Relaxed surfaces of Sc6Zr2O (P-3m1)

Miller indices refer to the conventional cell with roughly a = 6.5 Å, c = 5.2 Å. A slab's termination, or an adsorbate's site, needn't be the most stable one. Unless it was free, the lattice is the bulk crystal's, which may come from another functional.

A (10-11) slab (8 O, 48 Sc and 16 Zr atoms), relaxed in r2SCAN with the first 28 atoms held:
72
Lattice="6.5597 0 0 0 15.3776 0 0 0 29.055" pbc="T T F"
O 3.28 2.751 11.664
O 0 10.44 11.664
Sc 1.692 4.307 11.882
Sc 4.868 4.307 11.882
Sc 1.588 11.995 11.882
Sc 4.972 11.995 11.882
Zr 0 6.738 13.144
Zr 3.28 14.427 13.144
Sc 3.28 6.825 13.218
Sc 0 14.514 13.218
Sc 3.28 2.291 13.823
Sc 0 9.98 13.823
Zr 0 2.378 13.896
Zr 3.28 10.067 13.896
Sc 1.692 4.81 15.159
Sc 4.868 4.81 15.159
Sc 1.588 12.498 15.159
Sc 4.972 12.498 15.159
O 3.28 6.365 15.377
O 0 14.054 15.377
Sc 1.617 0.177 15.764
Sc 4.942 0.177 15.764
Sc 1.663 7.866 15.764
Sc 4.897 7.866 15.764
Zr 3.28 2.615 17
Zr 0 10.304 17
Sc 0 2.635 17.132
Sc 3.28 10.324 17.132
Sc 1.526 5.462 7.615
Sc 5.034 5.462 7.615
O 0 7.046 7.645
Sc 1.754 13.151 7.615
Sc 4.805 13.151 7.615
O 3.28 14.735 7.645
Sc 1.704 0.827 8.128
Sc 4.856 0.827 8.128
Sc 1.576 8.516 8.128
Sc 4.983 8.516 8.128
Zr 0 3.338 9.393
Zr 3.28 11.027 9.393
Sc 3.28 3.312 9.488
Sc 0 11.001 9.488
Zr 3.28 6.481 9.928
Zr 0 14.169 9.928
Sc 0 6.465 9.954
Sc 3.28 14.154 9.954
Sc 1.669 1.252 11.27
Sc 4.891 1.252 11.27
Sc 1.611 8.94 11.27
Sc 4.949 8.94 11.27
Sc 3.28 5.801 17.583
Sc 0 13.49 17.583
Zr 0 5.819 17.761
Zr 3.28 13.508 17.761
Sc 1.619 0.565 18.957
Sc 4.94 0.565 18.957
Sc 1.66 8.253 18.957
Sc 4.899 8.253 18.957
O 0 2.126 19.303
O 3.28 9.815 19.303
Sc 1.624 3.643 19.511
Sc 4.936 3.643 19.511
Sc 1.656 11.332 19.511
Sc 4.903 11.332 19.511
Zr 3.28 6.046 20.749
Zr 0 13.734 20.749
Sc 0 6.195 20.86
Sc 3.28 13.883 20.86
Sc 0 1.603 21.308
Sc 3.28 9.291 21.308
Zr 3.28 1.75 21.371
Zr 0 9.438 21.371

A (01-11) slab (4 O, 24 Sc and 8 Zr atoms, net moment 1.5 μB), relaxed in r2SCAN with the first 13 atoms held:
36
Lattice="6.5597 0 0 -3.2799 7.6898 0 0 0 29.1227" pbc="T T F"
Sc 1.617 1.568 12.059
Sc 4.942 1.568 12.059
Sc 3.28 6.816 13.325
Zr 0 6.751 13.418
O 0 1.318 13.589
Zr 3.28 3.681 13.933
Sc 0 3.551 13.965
Sc 1.588 1.24 15.158
Sc 4.972 1.24 15.158
Sc -1.692 5.712 15.953
Sc 1.692 5.712 15.953
Sc 3.28 3.401 17.146
Zr 0 3.272 17.178
Sc 1.669 0.7 7.74
Sc 4.891 0.7 7.74
Sc -1.614 5.031 8.322
Sc 1.614 5.031 8.322
Zr 3.28 2.581 9.589
Sc 0 2.664 9.621
O 0 4.895 9.752
Zr 3.28 7.203 9.964
Sc 0 7.122 10.075
Sc -1.625 4.739 11.366
Sc 1.625 4.739 11.366
O 3.28 5.624 17.5
Zr 3.28 0.21 17.716
Sc 0 0.123 17.773
Sc -1.664 5.399 19.06
Sc 1.664 5.399 19.06
Sc 1.633 2.247 19.735
Sc 4.927 2.247 19.735
Zr 3.28 7.356 20.917
Sc 0 7.665 21.045
O 3.28 2.081 21.057
Zr 0 4.431 21.371
Sc 3.28 4.061 21.6
